Relaxed structures from a DFT study of Sn on S's site in free-standing monolayer SnS (puckered)

They can include metastable forms and reference structures, such as a clean host or a free molecule. Learned potentials proposed many of the starting structures, and made any amorphous part.

A slab (S49Sn51, charge +1, net moment 1 μB), relaxed in r2SCAN+rVV10:
100
Lattice="19.7938 0 0 0 21.7673 0 0 0 19" pbc="T T F"
Sn 4.018 0.042 7.618
Sn 0.051 4.427 7.623
Sn 15.765 21.754 7.617
Sn 4.026 4.419 7.669
Sn 7.952 4.382 7.716
Sn 11.857 4.379 7.721
Sn 15.802 4.389 7.695
Sn 19.774 17.319 7.653
Sn 7.937 21.737 7.7
Sn 11.854 21.724 7.705
Sn 0.007 8.724 7.753
Sn 3.987 8.735 7.762
Sn 7.945 8.734 7.805
Sn 15.848 8.713 7.792
Sn -0.002 13.018 7.775
Sn 3.97 13.037 7.81
Sn 15.824 13.039 7.804
Sn 3.937 17.435 7.8
Sn 7.893 17.408 7.814
Sn 11.849 17.372 7.784
Sn 15.805 17.371 7.754
S 1.984 20.065 7.848
S 17.844 2.611 7.893
Sn 11.912 8.688 7.852
Sn 7.933 13.043 7.871
Sn 11.877 13.059 7.851
S 2.018 2.655 7.968
S 17.779 20.051 7.961
Sn 19.759 0.127 8.071
S 5.969 2.647 8.106
S 13.838 2.647 8.111
S 1.998 6.987 8.15
S 9.905 2.629 8.155
S 13.917 6.902 8.23
S 5.961 6.989 8.193
S 9.92 6.981 8.236
S 17.813 6.969 8.171
S 1.986 11.296 8.225
S 17.809 11.298 8.229
S 13.836 15.635 8.225
S 17.802 15.637 8.183
S 1.987 15.66 8.192
S 5.933 20.036 8.161
S 9.89 19.992 8.182
S 13.845 20.005 8.16
S 5.956 11.305 8.271
S 9.91 11.29 8.291
S 13.843 11.321 8.278
S 5.889 15.699 8.285
S 9.864 15.67 8.278
S 7.924 0.442 10.228
S 11.866 0.434 10.229
S 3.965 0.473 10.171
S 15.832 0.504 10.166
S 0.034 4.763 10.183
S 3.97 4.782 10.226
S 19.782 17.903 10.171
S 15.974 4.605 10.283
S 7.923 4.779 10.262
S 11.894 4.773 10.279
S 0.002 9.106 10.297
S 3.958 9.113 10.309
S 15.847 9.122 10.332
S 0 13.476 10.305
S 3.939 13.478 10.347
S 15.847 13.496 10.339
S 15.832 17.84 10.282
S 7.871 17.9 10.339
S 11.875 17.857 10.314
S 3.831 18.017 10.347
Sn 1.861 19.694 10.309
Sn 17.737 2.242 10.373
S 7.929 9.111 10.356
S 11.926 9.075 10.394
S 7.9 13.497 10.406
S 11.866 13.508 10.385
Sn 2.098 2.273 10.492
Sn 17.803 19.661 10.466
Sn 5.971 2.199 10.638
Sn 13.802 2.192 10.646
Sn 9.897 2.17 10.686
Sn 13.897 6.437 10.737
Sn 1.998 6.523 10.676
Sn 5.954 6.521 10.717
Sn 17.883 6.483 10.691
Sn 1.957 15.214 10.732
Sn 17.818 15.221 10.728
Sn 9.885 19.601 10.731
Sn 13.846 19.578 10.702
Sn 5.928 19.693 10.714
Sn 9.896 6.501 10.76
Sn 1.979 10.844 10.758
Sn 5.937 10.838 10.798
Sn 9.925 10.82 10.817
Sn 17.828 10.85 10.763
Sn 13.886 10.852 10.806
Sn 5.916 15.21 10.802
Sn 9.893 15.24 10.814
Sn 13.865 15.242 10.768
Sn 0.099 0.202 11.383

A slab (S49Sn51, charge +1, net moment 1 μB), relaxed in r2SCAN+rVV10:
100
Lattice="19.7938 0 0 0 21.7673 0 0 0 19" pbc="T T F"
Sn 15.733 0.021 7.804
Sn 19.766 17.311 7.796
Sn 3.991 0.111 7.91
Sn 11.84 4.385 7.923
Sn 15.815 4.396 7.908
Sn -0.002 13 7.923
Sn 15.83 13.026 7.942
Sn 3.949 17.429 7.945
Sn 11.847 17.37 7.917
Sn 15.796 17.368 7.892
Sn 11.83 21.74 7.889
Sn 7.919 21.755 7.913
Sn 19.723 0.039 8.006
Sn 0.135 4.37 7.994
Sn 3.961 4.353 7.976
Sn 7.917 4.382 7.957
Sn 0.014 8.687 7.96
Sn 3.988 8.719 7.957
Sn 7.947 8.736 7.953
Sn 11.913 8.674 8.023
Sn 15.878 8.681 7.976
Sn 3.965 13.021 7.958
Sn 7.943 13.033 8.011
Sn 11.892 13.054 7.972
Sn 7.891 17.408 7.962
S 1.996 20.025 7.971
S 17.858 2.614 8.121
S 17.74 20.045 8.131
S 13.827 2.66 8.318
S 17.797 15.633 8.321
S 1.986 15.669 8.334
S 13.829 20.022 8.317
S 5.95 2.632 8.399
S 9.89 2.638 8.375
S 13.932 6.88 8.412
S 17.826 6.927 8.407
S 2 6.982 8.406
S 5.983 7.009 8.391
S 9.917 6.979 8.419
S 1.981 11.282 8.392
S 5.956 11.303 8.423
S 9.933 11.29 8.432
S 13.849 11.311 8.417
S 17.811 11.291 8.391
S 13.832 15.634 8.357
S 5.893 15.686 8.432
S 9.861 15.666 8.401
S 9.875 19.999 8.355
S 5.914 20.067 8.362
S 2.03 2.626 8.624
S 19.763 17.891 10.321
S 11.847 0.424 10.419
S 15.79 0.502 10.356
S 19.791 13.481 10.449
S 11.874 17.837 10.448
S 15.825 17.832 10.42
Sn 1.856 19.634 10.417
S 4.008 0.396 10.489
S 7.938 0.42 10.457
S 15.982 4.583 10.509
S 0.04 4.795 10.532
S 7.926 4.796 10.494
S 11.885 4.794 10.483
S 4.034 4.907 10.479
S 3.969 9.138 10.499
S 15.845 9.141 10.505
S 19.787 9.118 10.496
S 7.952 9.155 10.501
S 3.938 13.476 10.492
S 7.912 13.491 10.545
S 11.872 13.516 10.503
S 15.842 13.499 10.474
S 7.877 17.873 10.486
S 3.827 18.001 10.506
Sn 17.639 2.302 10.593
S 11.946 9.071 10.561
Sn 17.804 19.678 10.642
Sn 13.763 2.186 10.847
Sn 5.986 2.148 10.922
Sn 9.894 2.167 10.901
Sn 13.869 6.468 10.921
Sn 17.881 6.502 10.942
Sn 2.026 6.58 10.946
Sn 5.997 6.599 10.934
Sn 1.979 10.863 10.931
Sn 17.823 10.87 10.932
Sn 1.957 15.21 10.876
Sn 5.927 15.201 10.947
Sn 9.902 15.247 10.941
Sn 17.807 15.223 10.866
Sn 13.863 15.251 10.903
Sn 9.884 19.571 10.898
Sn 13.844 19.558 10.855
Sn 5.93 19.682 10.908
Sn 0.194 0.265 11.045
Sn 9.885 6.523 10.952
Sn 9.947 10.846 10.962
Sn 5.954 10.868 10.957
Sn 13.891 10.875 10.951
Sn 2.323 2.325 11.204

A slab (S49Sn51, charge +1, net moment 3 μB), relaxed in r2SCAN+rVV10:
100
Lattice="19.7938 0 0 0 21.7673 0 0 0 19" pbc="T T F"
Sn 15.787 0.049 8.004
Sn 4.008 0.052 8.006
Sn 0.001 4.404 8.025
Sn 3.989 4.381 7.977
Sn 7.938 4.368 7.97
Sn 11.859 4.369 7.968
Sn 15.807 4.38 7.976
Sn 0 8.7 7.994
Sn 3.956 8.703 7.995
Sn 7.915 8.703 7.992
Sn 11.88 8.703 7.993
Sn 15.839 8.703 7.996
Sn 0 13.03 8
Sn 3.956 13.034 8
Sn 7.918 13.038 8.005
Sn 11.878 13.038 8.005
Sn 15.839 13.033 8
Sn 0 17.372 7.998
Sn 3.971 17.392 8.011
Sn 7.92 17.395 8.002
Sn 11.874 17.395 8.002
Sn 15.823 17.395 8.011
Sn 7.933 21.753 7.984
Sn 11.861 21.754 7.983
Sn 0 21.748 8.068
S 1.984 2.636 8.422
S 5.957 2.638 8.42
S 9.898 2.624 8.422
S 13.838 2.638 8.418
S 17.812 2.636 8.422
S 1.98 6.958 8.439
S 5.927 6.953 8.428
S 9.898 6.978 8.427
S 13.869 6.954 8.429
S 17.816 6.958 8.44
S 1.977 11.299 8.442
S 5.936 11.309 8.44
S 9.898 11.292 8.436
S 13.859 11.308 8.441
S 17.818 11.299 8.442
S 1.978 15.67 8.447
S 5.939 15.654 8.439
S 9.898 15.67 8.444
S 13.857 15.656 8.439
S 17.816 15.671 8.446
S 2 20.05 8.369
S 5.932 20.045 8.446
S 9.898 20.01 8.431
S 13.862 20.045 8.446
S 17.795 20.048 8.366
S 7.94 0.437 10.517
S 11.855 0.438 10.516
S 15.786 0.507 10.549
S 3.948 4.783 10.53
S 7.926 4.809 10.508
S 11.87 4.809 10.507
S 15.847 4.782 10.529
S 0.001 9.121 10.533
S 3.959 9.133 10.53
S 7.907 9.122 10.531
S 11.888 9.123 10.532
S 15.837 9.132 10.531
S 0 13.474 10.535
S 3.955 13.477 10.537
S 7.922 13.479 10.54
S 11.873 13.479 10.54
S 15.839 13.478 10.536
S 7.912 17.845 10.537
S 11.882 17.845 10.537
S 0.001 17.866 10.546
S 4.008 0.507 10.55
S 0.002 4.8 10.564
S 3.969 17.84 10.552
S 15.826 17.843 10.553
Sn 17.605 2.349 10.928
Sn 2.191 2.353 10.93
Sn 1.977 19.57 10.878
Sn 17.817 19.569 10.876
Sn 0.001 0.328 11.032
Sn 6.024 2.206 10.959
Sn 9.897 2.184 10.957
Sn 13.77 2.206 10.957
Sn 5.964 6.543 10.96
Sn 9.898 6.543 10.964
Sn 13.832 6.542 10.961
Sn 1.975 6.561 10.976
Sn 17.82 6.56 10.976
Sn 1.98 10.863 10.977
Sn 5.936 10.868 10.976
Sn 9.898 10.855 10.97
Sn 13.86 10.868 10.977
Sn 17.815 10.863 10.977
Sn 1.983 15.195 10.981
Sn 5.941 15.211 10.974
Sn 9.898 15.213 10.979
Sn 13.854 15.21 10.974
Sn 17.811 15.196 10.979
Sn 5.959 19.585 10.977
Sn 9.897 19.575 10.97
Sn 13.833 19.585 10.977

A slab (S49Sn51, charge +2), relaxed in HSE06:
100
Lattice="19.8228 0 0 0 22.1929 0 0 0 19" pbc="T T F"
Sn 0.001 4.587 7.543
S 1.979 2.762 7.733
S 17.845 2.763 7.729
Sn 4.047 4.499 7.79
Sn 15.775 4.498 7.786
Sn 4.02 22.118 7.81
Sn 15.803 22.115 7.807
Sn 7.983 4.524 7.886
Sn 11.839 4.522 7.886
Sn 7.951 22.112 7.94
Sn 11.869 22.112 7.939
Sn 0.002 8.933 7.965
Sn 3.955 8.963 7.978
Sn 15.869 8.963 7.976
Sn 0 17.685 8.034
Sn 7.915 8.949 8.05
Sn 11.911 8.948 8.05
Sn 0 13.322 8.08
Sn 3.951 13.334 8.127
Sn 15.872 13.334 8.128
Sn 3.992 17.683 8.125
Sn 7.937 17.696 8.133
Sn 11.885 17.695 8.133
Sn 15.829 17.682 8.123
Sn 19.819 0.025 8.222
S 6.022 2.779 8.211
S 13.801 2.777 8.208
Sn 7.95 13.293 8.22
Sn 11.875 13.295 8.22
S 9.911 2.77 8.331
S 13.937 7.14 8.348
S 2.017 7.171 8.259
S 17.808 7.172 8.257
S 17.832 20.45 8.293
S 1.987 20.455 8.296
S 5.889 7.143 8.353
S 9.913 7.259 8.406
S 5.94 20.423 8.413
S 9.91 20.368 8.409
S 13.881 20.423 8.411
S 1.97 11.569 8.47
S 5.957 11.593 8.528
S 13.867 11.593 8.529
S 17.853 11.569 8.47
S 1.988 15.978 8.519
S 17.834 15.979 8.518
S 9.914 11.405 8.592
S 5.969 15.922 8.554
S 13.853 15.923 8.555
S 9.911 15.989 8.606
S -0.001 4.884 10.136
Sn 2.096 2.441 10.2
Sn 17.728 2.441 10.195
S 3.952 0.693 10.299
S 15.873 0.691 10.295
S 7.942 0.502 10.439
S 11.882 0.502 10.438
S 3.634 4.492 10.396
S 16.19 4.49 10.391
S 7.924 5.026 10.444
S 11.902 5.023 10.443
S 0 9.254 10.518
S 3.928 9.34 10.533
S 15.896 9.339 10.532
S -0.001 18.313 10.548
S 7.803 9.204 10.646
S 12.026 9.198 10.646
S -0.001 13.763 10.622
S 3.949 18.253 10.636
S 7.902 18.268 10.646
S 11.919 18.269 10.646
S 15.872 18.253 10.635
Sn 13.81 2.32 10.749
Sn 1.928 6.564 10.747
Sn 17.895 6.564 10.745
S 3.947 13.75 10.674
S 15.876 13.751 10.675
Sn 9.912 2.217 10.849
Sn 6.015 2.322 10.751
Sn 13.724 6.868 10.849
S 7.957 13.721 10.752
S 11.866 13.722 10.752
Sn 1.959 20.048 10.803
Sn 17.861 20.047 10.801
Sn 9.914 6.685 10.926
Sn 6.105 6.872 10.852
Sn 1.935 11.039 10.985
Sn 17.889 11.039 10.984
Sn 5.846 11.08 11.039
Sn 13.978 11.078 11.039
Sn 5.938 19.992 10.967
Sn 9.911 20.011 10.966
Sn 13.883 19.993 10.965
Sn 9.914 10.937 11.075
Sn 1.967 15.497 11.051
Sn 5.941 15.479 11.085
Sn 9.912 15.492 11.135
Sn 13.882 15.48 11.086
Sn 17.855 15.499 11.051
Sn 19.819 0.752 11.457

A slab (S49Sn51, charge +2), relaxed in HSE06:
100
Lattice="19.8228 0 0 0 22.1929 0 0 0 19" pbc="T T F"
Sn 19.736 22.01 7.617
Sn 15.755 22.121 7.623
S 17.9 2.815 7.657
Sn 11.852 4.52 7.81
Sn 15.824 4.556 7.75
Sn 11.917 8.894 7.847
Sn 15.926 8.863 7.81
Sn 11.876 13.248 7.839
Sn 0.014 13.259 7.815
Sn 15.861 13.28 7.799
Sn 0.009 17.635 7.761
Sn 11.865 17.695 7.818
Sn 15.822 17.651 7.772
Sn 11.824 22.168 7.791
Sn 0.25 4.344 7.915
Sn 8.016 4.476 7.902
Sn 3.939 8.917 7.89
Sn 7.926 8.903 7.88
Sn 19.805 8.879 7.865
Sn 3.949 13.292 7.873
Sn 7.933 13.261 7.905
Sn 3.989 17.708 7.893
Sn 7.91 17.72 7.884
Sn 7.89 22.181 7.889
Sn 4.194 4.746 8.043
S 17.73 20.327 7.968
Sn 3.919 0.14 8.076
S 13.823 2.8 8.116
S 13.954 7.1 8.215
S 17.85 7.06 8.226
S 9.912 11.391 8.244
S 13.858 11.542 8.213
S 17.849 11.557 8.231
S 13.823 15.924 8.212
S 17.836 15.941 8.179
S 9.861 20.429 8.232
S 13.85 20.431 8.162
S 9.952 2.727 8.294
S 5.837 6.988 8.281
S 1.991 7.203 8.305
S 9.893 7.223 8.271
S 1.986 11.506 8.262
S 5.945 11.576 8.298
S 5.953 15.933 8.293
S 2.008 15.97 8.253
S 9.885 15.995 8.269
S 1.989 20.471 8.25
S 5.98 2.84 8.366
S 5.878 20.527 8.359
S 1.576 2.256 8.919
S 15.84 0.631 10.145
Sn 17.666 2.385 10.082
S 11.907 0.444 10.314
S 15.879 9.385 10.332
S 15.841 13.75 10.332
S 19.82 13.752 10.344
S 11.912 18.23 10.345
S 15.864 18.19 10.304
S 19.77 18.188 10.286
S 7.976 0.496 10.424
S 16.217 4.448 10.369
S 0.041 4.959 10.416
S 7.961 4.974 10.435
S 11.886 5.071 10.357
S 12.021 9.221 10.421
S 3.965 9.35 10.424
S 7.862 9.313 10.409
S 19.783 9.326 10.4
S 3.947 13.746 10.413
S 7.974 13.707 10.439
S 11.854 13.711 10.367
S 3.943 18.202 10.435
S 7.918 18.21 10.407
Sn 0.175 0.674 10.495
Sn 17.817 19.949 10.494
S 4.089 0.533 10.649
Sn 13.802 2.288 10.635
S 3.936 4.984 10.554
Sn 13.682 6.944 10.731
Sn 13.846 15.464 10.74
Sn 17.833 15.49 10.724
Sn 1.939 19.864 10.732
Sn 13.871 19.942 10.701
Sn 9.97 2.19 10.808
Sn 17.868 6.583 10.754
Sn 9.871 6.729 10.824
Sn 1.953 6.778 10.846
Sn 9.887 11.024 10.77
Sn 1.948 11.077 10.798
Sn 5.904 11.111 10.832
Sn 13.949 11.125 10.75
Sn 17.843 11.113 10.775
Sn 1.964 15.48 10.787
Sn 5.956 15.455 10.817
Sn 9.921 15.49 10.798
Sn 9.91 19.948 10.767
Sn 6.095 2.266 10.896
Sn 5.986 6.706 10.865
Sn 5.952 19.947 10.864
Sn 2.405 2.41 11.383

A slab (S49Sn51, charge +2, net moment 2 μB), relaxed in HSE06:
100
Lattice="19.8228 0 0 0 22.1929 0 0 0 19" pbc="T T F"
Sn 4.039 4.439 7.648
Sn 0.097 4.506 7.584
Sn 15.795 0.02 7.657
S 17.916 2.66 7.705
Sn 7.956 4.422 7.666
Sn 11.845 4.509 7.69
Sn 15.841 4.462 7.689
Sn 11.902 8.849 7.734
Sn 0.002 8.869 7.714
Sn 3.985 8.898 7.688
Sn 7.907 8.907 7.712
Sn 15.896 8.867 7.723
Sn 11.868 22.15 7.716
Sn 7.936 22.151 7.735
Sn 3.996 0.09 7.768
Sn 0.006 13.273 7.751
Sn 3.95 13.294 7.773
Sn 7.961 13.261 7.81
Sn 11.907 13.287 7.781
Sn 15.869 13.277 7.762
Sn 3.967 17.709 7.823
Sn 7.917 17.749 7.807
Sn 11.886 17.731 7.779
Sn 15.852 17.683 7.758
Sn 19.816 17.675 7.761
S 2.003 2.693 8.039
S 5.973 2.678 8.089
S 9.931 2.716 8.119
S 13.829 2.776 8.063
S 2.01 7.143 8.056
S 5.944 7.136 8.092
S 13.953 7.061 8.103
S 17.836 7.089 8.103
S 9.886 7.179 8.108
S 17.854 11.539 8.149
S 13.897 20.452 8.148
S 17.858 20.532 8.095
S 1.903 20.566 8.147
S 1.977 11.529 8.151
S 9.969 11.468 8.175
S 13.867 11.547 8.157
S 5.953 11.575 8.165
S 1.984 15.985 8.207
S 5.933 15.979 8.214
S 9.896 16.025 8.205
S 13.88 15.975 8.164
S 17.843 15.961 8.181
S 9.909 20.401 8.155
S 5.909 20.487 8.194
Sn 19.793 0.014 8.423
S 0.069 4.91 10.139
S 11.886 0.476 10.232
S 15.829 0.67 10.181
Sn 17.689 2.417 10.162
S 3.965 4.886 10.195
S 7.906 4.913 10.196
S 11.854 5.042 10.236
S 3.962 9.317 10.234
S 7.955 0.48 10.26
S 3.976 0.597 10.305
S 16.223 4.473 10.304
S 12.006 9.174 10.311
S -0.001 9.273 10.256
S 7.906 9.344 10.268
S 15.879 9.346 10.256
S 0.003 13.734 10.292
S 3.956 13.737 10.317
S 7.967 13.716 10.345
S 15.857 13.728 10.301
S 11.893 13.777 10.31
S 11.917 18.233 10.312
S 15.863 18.211 10.286
S 19.802 18.247 10.299
S 7.9 18.253 10.333
S 3.918 18.274 10.355
Sn 9.918 2.211 10.647
Sn 6.036 2.271 10.642
Sn 13.769 2.313 10.598
Sn 2.188 2.468 10.563
Sn 17.938 6.588 10.618
Sn 2.024 6.694 10.581
Sn 5.956 6.658 10.612
Sn 9.814 6.684 10.644
Sn 13.655 6.914 10.619
Sn 17.812 19.935 10.62
Sn 1.975 11.031 10.674
Sn 9.892 11.022 10.685
Sn 5.909 11.073 10.693
Sn 13.936 11.077 10.68
Sn 17.872 11.057 10.677
Sn 5.956 15.447 10.732
Sn 1.972 15.455 10.733
Sn 9.925 15.507 10.728
Sn 13.885 15.493 10.697
Sn 17.84 15.451 10.71
Sn 1.953 19.955 10.651
Sn 5.956 20.006 10.723
Sn 9.912 19.971 10.696
Sn 13.866 19.961 10.677
Sn 19.715 0.6 11.416

A slab (S49Sn51, charge +1, net moment 1 μB), relaxed in HSE06:
100
Lattice="19.8228 0 0 0 22.1929 0 0 0 19" pbc="T T F"
Sn 19.821 21.992 7.603
Sn -0.001 17.578 7.896
S 2.041 20.407 8.033
S 17.776 20.397 8.034
Sn 7.964 0.017 8.101
Sn 11.864 0.016 8.11
Sn 4.04 0.115 8.05
Sn 15.787 0.115 8.079
Sn 0 13.21 8.145
Sn 3.971 17.719 8.057
Sn 7.926 17.725 8.112
Sn 11.894 17.723 8.114
Sn 15.848 17.715 8.057
Sn 7.935 4.475 8.224
Sn 11.899 4.475 8.235
Sn 3.976 13.239 8.168
Sn 15.848 13.24 8.172
Sn 7.928 13.282 8.208
Sn 11.895 13.284 8.211
Sn 15.916 4.435 8.337
Sn 3.926 4.459 8.302
Sn 0 8.832 8.279
Sn 3.951 8.837 8.268
Sn 7.928 8.84 8.253
Sn 11.903 8.837 8.253
Sn 15.873 8.838 8.275
Sn 19.814 4.437 8.416
S 2.006 15.954 8.438
S 17.817 15.954 8.439
S 5.946 20.513 8.449
S 5.927 16.009 8.547
S 9.909 16.001 8.531
S 13.892 16.003 8.549
S 9.913 20.45 8.489
S 13.879 20.511 8.464
S 5.932 2.729 8.586
S 9.916 2.73 8.584
S 13.9 2.726 8.61
S 1.99 11.512 8.602
S 5.963 11.529 8.617
S 13.86 11.531 8.622
S 17.834 11.512 8.605
S 9.911 11.56 8.622
S 1.976 7.099 8.714
S 5.938 7.096 8.652
S 9.915 7.1 8.653
S 13.89 7.091 8.655
S 17.846 7.105 8.723
S 1.946 2.68 8.802
S 17.899 2.643 8.877
Sn 19.78 0.524 10.446
S 0.003 18.259 10.388
Sn 1.87 20.082 10.522
Sn 17.947 20.063 10.522
S 4.003 0.418 10.625
S 7.95 0.448 10.642
S 0.001 13.79 10.649
S 11.919 18.248 10.621
S 7.896 18.253 10.618
S 3.833 18.386 10.577
S 15.983 18.372 10.58
S 11.87 0.445 10.652
S 15.811 0.402 10.659
S 3.954 13.793 10.681
S 7.92 13.83 10.726
S 11.899 13.831 10.729
S 15.87 13.793 10.685
S 3.972 4.913 10.828
S 7.926 4.879 10.766
S 11.898 4.88 10.775
S 15.853 4.925 10.848
S 0.003 9.35 10.796
S 7.933 9.333 10.775
S 11.891 9.334 10.774
S 3.974 9.351 10.785
S 15.85 9.352 10.793
S 0.005 4.918 10.932
Sn 1.977 15.531 10.987
Sn 17.848 15.53 10.988
Sn 5.923 20.038 10.985
Sn 9.909 19.954 11.02
Sn 13.894 20.028 10.997
Sn 13.824 2.146 11.108
Sn 5.997 2.157 11.084
Sn 9.91 2.199 11.092
Sn 1.99 11.094 11.143
Sn 5.956 11.083 11.148
Sn 9.912 11.072 11.147
Sn 17.837 11.095 11.146
Sn 5.936 15.538 11.07
Sn 13.885 15.537 11.072
Sn 9.909 15.581 11.07
Sn 5.975 6.644 11.181
Sn 9.912 6.61 11.178
Sn 1.989 6.673 11.248
Sn 13.847 6.652 11.188
Sn 13.867 11.085 11.153
Sn 2.259 2.288 11.311
Sn 17.843 6.678 11.257
Sn 17.54 2.272 11.397

A slab (S49Sn51, charge +1, net moment 1 μB), relaxed in HSE06:
100
Lattice="19.8228 0 0 0 22.1929 0 0 0 19" pbc="T T F"
Sn 4.024 0.056 7.608
Sn 19.799 17.643 7.612
Sn 15.777 22.187 7.614
Sn 0.037 4.49 7.655
Sn 4.027 4.497 7.68
Sn 7.969 4.467 7.714
Sn 11.879 4.461 7.73
Sn 15.834 4.455 7.723
Sn 15.826 17.712 7.741
Sn 7.953 22.167 7.699
Sn 11.87 22.15 7.708
Sn 11.935 8.842 7.838
Sn -0.001 8.872 7.76
Sn 3.982 8.886 7.763
Sn 7.955 8.891 7.801
Sn 15.866 8.857 7.795
Sn 3.97 13.277 7.8
Sn 11.886 13.311 7.841
Sn 15.844 13.284 7.792
Sn 19.817 13.256 7.764
Sn 11.858 17.715 7.778
Sn 3.926 17.785 7.792
Sn 7.891 17.762 7.818
S 1.982 20.509 7.784
S 17.872 2.662 7.924
Sn 7.934 13.292 7.854
S 17.806 20.503 7.913
Sn 19.772 0.149 8.028
S 2.017 2.727 7.953
S 5.981 2.73 8.059
S 9.921 2.708 8.11
S 13.864 2.72 8.079
S 1.992 7.133 8.113
S 5.965 7.143 8.142
S 17.838 7.118 8.144
S 1.984 15.995 8.134
S 17.827 15.969 8.121
S 9.903 20.414 8.134
S 13.86 20.426 8.113
S 5.938 20.468 8.106
S 9.938 7.137 8.183
S 13.928 7.059 8.191
S 1.987 11.536 8.172
S 5.958 11.544 8.214
S 17.832 11.541 8.176
S 9.911 11.552 8.234
S 13.858 11.571 8.222
S 9.865 16.013 8.222
S 13.858 15.981 8.166
S 5.877 16.064 8.253
S 19.802 18.291 10.116
S 3.985 0.521 10.154
S 7.936 0.476 10.219
S 11.886 0.475 10.223
S 15.856 0.52 10.162
S 0.029 4.864 10.199
S 3.973 4.89 10.228
Sn 1.829 20.068 10.217
S 15.962 4.748 10.288
S 7.938 4.904 10.252
S 11.915 4.88 10.278
S -0.001 9.308 10.292
S 3.961 9.311 10.299
S 7.938 9.311 10.34
S 15.865 9.324 10.321
S 3.938 13.767 10.326
S 15.868 13.792 10.316
S 19.819 13.763 10.284
S 11.888 18.231 10.299
S 15.87 18.236 10.259
S 7.871 18.298 10.332
S 3.795 18.444 10.331
Sn 17.799 2.188 10.383
S 11.927 9.298 10.366
S 7.897 13.798 10.379
S 11.88 13.812 10.363
Sn 17.827 20.058 10.407
Sn 2.113 2.301 10.46
Sn 5.99 2.249 10.583
Sn 9.918 2.213 10.632
Sn 13.829 2.238 10.603
Sn 1.993 6.632 10.63
Sn 13.866 19.954 10.646
Sn 13.933 6.545 10.698
Sn 5.962 6.641 10.658
Sn 9.921 6.626 10.7
Sn 17.893 6.587 10.656
Sn 1.977 11.046 10.698
Sn 5.941 11.04 10.732
Sn 13.897 11.058 10.741
Sn 17.847 11.053 10.702
Sn 1.953 15.499 10.666
Sn 9.898 15.542 10.746
Sn 13.88 15.541 10.7
Sn 17.84 15.51 10.658
Sn 9.899 19.986 10.676
Sn 5.929 20.105 10.652
Sn 9.932 11.031 10.751
Sn 5.914 15.498 10.755
Sn 0.184 0.152 11.392

A slab (S49Sn51, charge +1, net moment 3 μB), relaxed in HSE06:
100
Lattice="19.8228 0 0 0 22.1929 0 0 0 19" pbc="T T F"
Sn 4 4.467 7.95
Sn 7.951 4.453 7.941
Sn 11.873 4.453 7.941
Sn 4.012 0.053 7.98
Sn 15.811 0.051 7.98
Sn 0.001 4.482 8
Sn 15.824 4.466 7.952
Sn 0 8.86 7.971
Sn 3.962 8.864 7.968
Sn 7.925 8.869 7.966
Sn 11.897 8.87 7.966
Sn 15.861 8.863 7.969
Sn 0 13.269 7.97
Sn 3.961 13.279 7.972
Sn 7.929 13.286 7.979
Sn 11.893 13.286 7.979
Sn 15.862 13.278 7.973
Sn 0 17.698 7.963
Sn 3.973 17.721 7.981
Sn 7.929 17.73 7.977
Sn 11.894 17.73 7.977
Sn 15.85 17.721 7.981
Sn 7.945 22.175 7.957
Sn 11.878 22.175 7.958
Sn 0 22.152 8.082
S 5.969 2.72 8.343
S 9.912 2.706 8.349
S 13.855 2.719 8.344
S 1.997 20.471 8.305
S 17.826 20.47 8.305
S 1.992 2.718 8.353
S 17.833 2.718 8.356
S 1.982 7.115 8.366
S 5.936 7.115 8.354
S 9.911 7.145 8.352
S 13.886 7.115 8.354
S 17.841 7.115 8.366
S 1.98 11.539 8.368
S 9.911 11.54 8.366
S 17.842 11.539 8.369
S 5.945 11.555 8.368
S 13.877 11.554 8.368
S 1.979 15.996 8.377
S 5.945 15.988 8.369
S 9.911 16.006 8.374
S 13.878 15.989 8.369
S 17.844 15.997 8.377
S 9.912 20.429 8.359
S 5.937 20.47 8.377
S 13.886 20.469 8.377
S 7.953 0.476 10.48
S 11.871 0.476 10.481
S 4.017 0.559 10.514
S 15.807 0.557 10.515
S 0 4.92 10.527
S 3.955 4.895 10.496
S 7.937 4.932 10.471
S 11.886 4.932 10.472
S 15.868 4.895 10.497
S 0 9.319 10.5
S 3.965 9.333 10.495
S 7.919 9.326 10.497
S 11.903 9.327 10.497
S 15.858 9.333 10.496
S 0 13.754 10.496
S 3.961 13.764 10.5
S 7.932 13.771 10.504
S 11.891 13.77 10.505
S 15.862 13.763 10.501
S 0 18.24 10.502
S 3.968 18.219 10.513
S 7.921 18.225 10.502
S 11.901 18.225 10.502
S 15.856 18.219 10.514
Sn 2.205 2.404 10.849
Sn 1.979 19.934 10.807
Sn 17.842 19.933 10.808
Sn 9.912 2.222 10.875
Sn 6.039 2.256 10.874
Sn 13.785 2.255 10.875
Sn 17.622 2.397 10.851
Sn 1.982 6.677 10.893
Sn 5.97 6.662 10.877
Sn 9.911 6.671 10.881
Sn 13.853 6.662 10.877
Sn 17.841 6.677 10.894
Sn 1.982 11.064 10.895
Sn 5.944 11.071 10.894
Sn 9.911 11.06 10.891
Sn 13.879 11.071 10.895
Sn 17.841 11.064 10.895
Sn 1.983 15.478 10.901
Sn 5.947 15.501 10.893
Sn 9.911 15.506 10.899
Sn 13.875 15.5 10.894
Sn 17.84 15.478 10.901
Sn 5.963 19.963 10.898
Sn 9.911 19.956 10.889
Sn 13.859 19.962 10.899
Sn 0.004 0.366 11.059
